Relaxed structures: MgS0.4375Se0.4375Te0.125/Hg0.5625Zn0.4375S0.1875Se0.625Te0.1875 on InP(001)

Each layer is strained to the substrate's lattice, and an alloy is one quasirandom cell.

Bulk Hg0.5625Zn0.4375S0.1875Se0.625Te0.1875, strained in its (001) plane (9 Hg, 3 S, 10 Se, 3 Te and 7 Zn atoms), relaxed in r2SCAN+rVV10:
32
Lattice="8.3226 0 0 0 8.3226 0 0 0 12.0928" pbc="T T T"
Hg 4.221 4.17 0.588
Hg 8.296 4.353 0.594
Zn 4.193 8.186 0.665
Hg 8.283 8.295 0.914
Se 2.091 4.223 2.224
Se 2.26 8.239 2.167
Se 6.062 8.149 2.311
Te 6.26 4.292 2.465
Hg 2.173 2.065 3.735
Hg 6.217 1.939 3.896
Hg 2.064 6.242 3.955
Zn 6.27 6.386 4.006
S 8.199 6.409 5.319
Se 0.064 1.919 5.399
Se 4.279 6.285 5.432
Se 4.138 2.068 5.555
Zn 4.136 4.217 6.757
Hg 8.229 4.212 6.754
Zn 8.261 8.235 6.795
Zn 4.195 8.292 6.858
Se 2.067 8.212 8.046
Se 2.171 4.28 8.171
Se 6.232 8.261 8.279
Te 6.08 4.188 8.484
Hg 2.215 2.047 9.551
Zn 6.132 1.891 9.753
Hg 2.099 6.314 9.918
Zn 6.22 6.393 9.93
Te 8.287 2.048 11.183
S 8.202 6.386 11.175
Se 4.249 1.878 11.312
S 4.285 6.38 11.292

A superlattice of the two layers (15 Hg, 24 Mg, 13 S, 28 Se, 7 Te and 9 Zn atoms), relaxed in r2SCAN:
96
Lattice="8.3226 0 0 0 8.3226 0 0 0 35.6865" pbc="T T T"
Mg 8.192 4.256 0.568
Mg 4.3 4.157 0.766
Mg 0.071 8.228 0.817
Mg 4.104 0.01 0.973
Te 2.025 4.208 2.241
Se 6.312 4.169 2.3
S 2.041 8.3 2.294
Se 6.298 8.315 2.299
Mg 1.981 1.934 3.759
Mg 6.358 2.076 3.778
Mg 6.269 6.247 3.796
Mg 2.077 6.412 3.833
Se 4.159 2.05 5.101
S 0.02 2.047 5.225
Se 0.009 6.281 5.31
Se 4.175 6.281 5.272
Mg 0.082 4.074 6.617
Mg 4.104 4.095 6.606
Mg 0.007 0.096 6.712
Mg 4.176 0.081 6.697
S 2.104 0.083 8.015
S 6.241 0.081 8.004
S 2.104 4.092 8.011
Se 6.242 4.081 8.007
Mg 2.181 6.247 9.205
Mg 6.162 6.316 9.255
Mg 6.256 1.999 9.516
Mg 2.094 2.088 9.464
S 0.022 2.044 10.829
S 4.164 2.05 10.81
Se 4.159 6.292 10.812
Te 0.024 6.274 10.852
Mg 4.27 4.1 12.144
Mg 4.097 0.089 12.295
Mg 8.243 3.977 12.306
Mg 0.08 0.183 12.422
Se 6.215 0.07 13.749
S 2.123 0.078 13.772
Se 6.204 4.102 13.817
Te 2.15 4.095 13.859
Mg 6.212 6.273 15.178
Mg 2.125 6.451 15.229
Mg 2.091 1.87 15.436
Mg 6.246 2.051 15.358
Se 8.319 6.326 16.596
S 8.31 1.995 16.663
Se 4.179 6.414 16.741
Se 4.194 1.923 16.889
Hg 0.04 4.128 18.047
Hg 4.108 4.223 18.246
Hg 8.23 0.03 18.347
Zn 4.191 8.271 18.34
Se 2.172 8.296 19.718
Se 2.013 4.17 19.854
Te 6.31 4.305 19.932
Se 6.098 8.21 19.883
Hg 2.164 2.03 21.385
Hg 6.207 2.03 21.452
Hg 1.991 6.287 21.464
Zn 6.288 6.382 21.514
Se 4.259 6.275 22.907
S 8.172 6.404 22.886
Se 0.029 1.925 22.994
Se 4.155 2.065 23.13
Zn 4.13 4.245 24.284
Hg 8.219 4.223 24.337
Zn 8.241 8.23 24.357
Zn 4.193 8.254 24.376
Se 2.067 8.198 25.58
Se 2.176 4.277 25.717
Se 6.209 8.246 25.825
Te 6.053 4.192 26.035
Hg 2.204 2.035 27.082
Zn 6.1 1.885 27.284
Hg 2.114 6.31 27.463
Zn 6.215 6.392 27.481
Te 8.267 2.037 28.705
S 8.204 6.359 28.705
S 4.285 6.388 28.848
Se 4.231 1.864 28.858
Hg 4.228 4.163 30.201
Hg 8.218 4.328 30.228
Zn 4.196 8.186 30.331
Hg 0.008 8.27 30.509
Se 2.071 4.232 31.797
Se 2.265 8.233 31.831
Se 6.108 8.126 31.923
Te 6.224 4.262 32.122
Hg 2.12 2.108 33.327
Hg 6.24 1.877 33.54
Hg 2.111 6.185 33.575
Zn 6.26 6.391 33.638
S 8.218 6.329 34.943
Se 0.075 2.007 35.055
Se 4.115 2.023 35.115
Se 4.292 6.312 35.088
